Relaxed point defects in WB (I41/amd)

Each is one defect in a periodic cell, named by the atoms that it adds and removes. Nearby atoms may have rearranged, and its site needn't be the most stable one. Unless it was free, the lattice is the bulk crystal's, which may come from another functional.

One W vacancy (B36W35), relaxed in r2SCAN:
71
Lattice="9.3879 0 0 0 9.3879 0 -4.694 -4.694 8.4454" pbc="T T T"
B 4.694 2.347 0.515
B 1.578 5.476 0.508
B 4.694 5.476 0.542
B 7.81 5.476 0.508
B 4.694 8.605 0.515
B 1.511 2.305 0.562
B 7.877 2.305 0.562
B 1.511 8.648 0.562
B 7.877 8.648 0.562
W 3.122 0.782 1.207
W 6.266 0.782 1.207
W 0 3.938 1.207
W 3.128 3.903 1.207
W 6.26 3.903 1.207
W 0 7.014 1.207
W 3.128 7.05 1.207
W 6.26 7.05 1.207
W -1.549 -0.774 2.994
W 1.549 -0.774 2.994
W 4.694 -0.789 3.008
W -1.549 2.339 2.994
W 1.549 2.339 2.994
W 4.694 2.354 3.008
W -1.57 5.476 3.012
W 1.57 5.476 3.012
W 4.694 5.476 3.024
B 0 0.782 3.681
B 3.12 0.782 3.687
B 6.268 0.782 3.687
B 0 3.908 3.687
B 3.115 3.895 3.692
B 6.273 3.895 3.692
B 0 7.045 3.687
B 3.115 7.057 3.692
B 6.273 7.057 3.692
B -1.559 -2.337 4.736
B 1.559 -2.337 4.736
B -1.559 0.782 4.728
B 1.559 0.782 4.728
B 4.694 0.782 4.736
B -1.559 3.902 4.736
B 1.559 3.902 4.736
B 4.694 -2.352 4.751
B 4.694 3.917 4.751
W 0 -0.794 5.447
W 3.135 -0.781 5.44
W 6.253 -0.781 5.44
W 3.135 2.346 5.44
W 6.253 2.346 5.44
W 0 2.359 5.447
W 0 5.476 5.443
W 3.11 5.476 5.454
W 6.278 5.476 5.454
W -1.574 -2.341 7.222
W 1.574 -2.341 7.222
W -1.561 0.782 7.228
W 1.561 0.782 7.228
W 4.694 0.782 7.212
W -1.574 3.906 7.222
W 1.574 3.906 7.222
W 4.694 -2.375 7.255
W 4.694 3.939 7.255
B 0 -3.912 7.91
B -3.136 -0.8 7.929
B 0 -0.788 7.916
B 3.136 -0.8 7.929
B -3.136 2.364 7.929
B 0 2.352 7.916
B 3.136 2.364 7.929
B -3.19 -3.912 8.038
B 3.19 -3.912 8.038
